Relaxed crystal structures

Al23B50 (P-1), relaxed in r2SCAN:
{"group": "P-1", "cell": {"a": 6.101, "b": 10.211, "c": 10.198, "alpha": 95.7, "beta": 96.84, "gamma": 95.44}, "sites": [["Al", "1a", 0, 0, 0], ["Al", "2i", 0.0397, 0.5991, 0.119], ["Al", "2i", 0.1207, 0.802, 0.3622], ["Al", "2i", 0.1565, 0.3943, 0.4726], ["Al", "2i", 0.1952, 0.9955, 0.6031], ["Al", "2i", 0.2314, 0.6071, 0.7213], ["Al", "2i", 0.2818, 0.1984, 0.8415], ["Al", "2i", 0.3068, 0.8012, 0.9532], ["Al", "2i", 0.3567, 0.3949, 0.0836], ["Al", "2i", 0.3896, 0.0069, 0.2007], ["Al", "2i", 0.4419, 0.5985, 0.3203], ["Al", "2i", 0.4675, 0.1992, 0.4331], ["B", "2i", 0.0199, 0.6332, 0.8936], ["B", "2i", 0.0197, 0.9661, 0.2269], ["B", "2i", 0.0602, 0.2334, 0.0128], ["B", "2i", 0.0605, 0.5679, 0.3462], ["B", "2i", 0.0982, 0.8311, 0.1351], ["B", "2i", 0.1003, 0.1666, 0.4672], ["B", "2i", 0.14, 0.4337, 0.2532], ["B", "2i", 0.1399, 0.7667, 0.5865], ["B", "2i", 0.1795, 0.0331, 0.3739], ["B", "2i", 0.18, 0.3665, 0.7072], ["B", "2i", 0.22, 0.9671, 0.8265], ["B", "2i", 0.2213, 0.6339, 0.4922], ["B", "2i", 0.2595, 0.2323, 0.6148], ["B", "2i", 0.2603, 0.5657, 0.9479], ["B", "2i", 0.298, 0.8332, 0.7335], ["B", "2i", 0.3, 0.1668, 0.0662], ["B", "2i", 0.34, 0.4334, 0.8538], ["B", "2i", 0.3397, 0.7661, 0.1871], ["B", "2i", 0.3805, 0.3669, 0.3066], ["B", "2i", 0.383, 0.0348, 0.9721], ["B", "2i", 0.4202, 0.6329, 0.0937], ["B", "2i", 0.4198, 0.9657, 0.4276], ["B", "2i", 0.4584, 0.233, 0.2134], ["B", "2i", 0.4584, 0.5661, 0.5466], ["B", "2i", 0.4997, 0.1665, 0.6665]]}

CrFe2AlB4 (Pmmm), relaxed in r2SCAN:
{"group": "Pmmm", "cell": {"a": 2.895, "b": 2.923, "c": 8.064}, "sites": [["Cr", "1a", 0, 0, 0], ["Fe", "2r", 0, 0.5, 0.3015], ["Al", "1d", 0.5, 0, 0.5], ["B", "2s", 0.5, 0, 0.2215], ["B", "2t", 0.5, 0.5, 0.1079]]}

ScAlB3 (Cmcm), relaxed in r2SCAN:
{"group": "Cmcm", "cell": {"a": 3.471, "b": 18.224, "c": 3.129}, "sites": [["Sc", "4c", 0, 0.0744, 0.25], ["Al", "4c", 0, 0.7953, 0.25], ["B", "4c", 0, 0.3765, 0.25], ["B", "4c", 0, 0.4758, 0.25], ["B", "4c", 0, 0.6749, 0.25]]}

ScAlB3 (R-3m), relaxed in r2SCAN:
{"group": "R-3m", "cell": {"a": 3.088, "c": 37.166}, "sites": [["Sc", "6c", 0, 0, 0.0473], ["Al", "6c", 0, 0, 0.1372], ["B", "6c", 0, 0, 0.3334], ["B", "6c", 0, 0, 0.4294], ["B", "6c", 0, 0, 0.2378]]}

VCr2AlB4 (Pmmm), relaxed in r2SCAN:
{"group": "Pmmm", "cell": {"a": 2.944, "b": 2.972, "c": 8.084}, "sites": [["V", "1a", 0, 0, 0], ["Cr", "2s", 0.5, 0, 0.301], ["Al", "1g", 0, 0.5, 0.5], ["B", "2r", 0, 0.5, 0.2213], ["B", "2t", 0.5, 0.5, 0.108]]}

VCr2AlB4 (Pmmm), no spin, relaxed in r2SCAN:
{"group": "Pmmm", "cell": {"a": 2.935, "b": 2.944, "c": 8.064}, "sites": [["V", "1a", 0, 0, 0], ["Cr", "2s", 0.5, 0, 0.2989], ["Al", "1g", 0, 0.5, 0.5], ["B", "2r", 0, 0.5, 0.2238], ["B", "2t", 0.5, 0.5, 0.1084]]}

VCr2AlB4 (Pmmm), relaxed in PBEsol:
{"group": "Pmmm", "cell": {"a": 2.931, "b": 2.927, "c": 8.056}, "sites": [["V", "1a", 0, 0, 0], ["Cr", "2s", 0.5, 0, 0.2991], ["Al", "1g", 0, 0.5, 0.5], ["B", "2r", 0, 0.5, 0.2233], ["B", "2t", 0.5, 0.5, 0.1082]]}

WB (Cmcm), no spin, relaxed in r2SCAN:
{"group": "Cmcm", "cell": {"a": 3.161, "b": 8.456, "c": 3.096}, "sites": [["W", "4c", 0, 0.1446, 0.25], ["B", "4c", 0, 0.4387, 0.25]]}

ScAl2B6 (Pbam), relaxed in r2SCAN:
{"group": "Pbam", "cell": {"a": 8.796, "b": 11.037, "c": 3.345}, "sites": [["Sc", "4g", 0.8223, 0.0866, 0], ["Al", "4g", 0.4456, 0.1228, 0], ["Al", "4g", 0.1413, 0.1808, 0], ["B", "4h", 0.0527, 0.0649, 0.5], ["B", "4h", 0.2582, 0.0796, 0.5], ["B", "4h", 0.2977, 0.238, 0.5], ["B", "4h", 0.1282, 0.3205, 0.5], ["B", "4h", 0.4779, 0.2864, 0.5], ["B", "4h", 0.0969, 0.4739, 0.5]]}
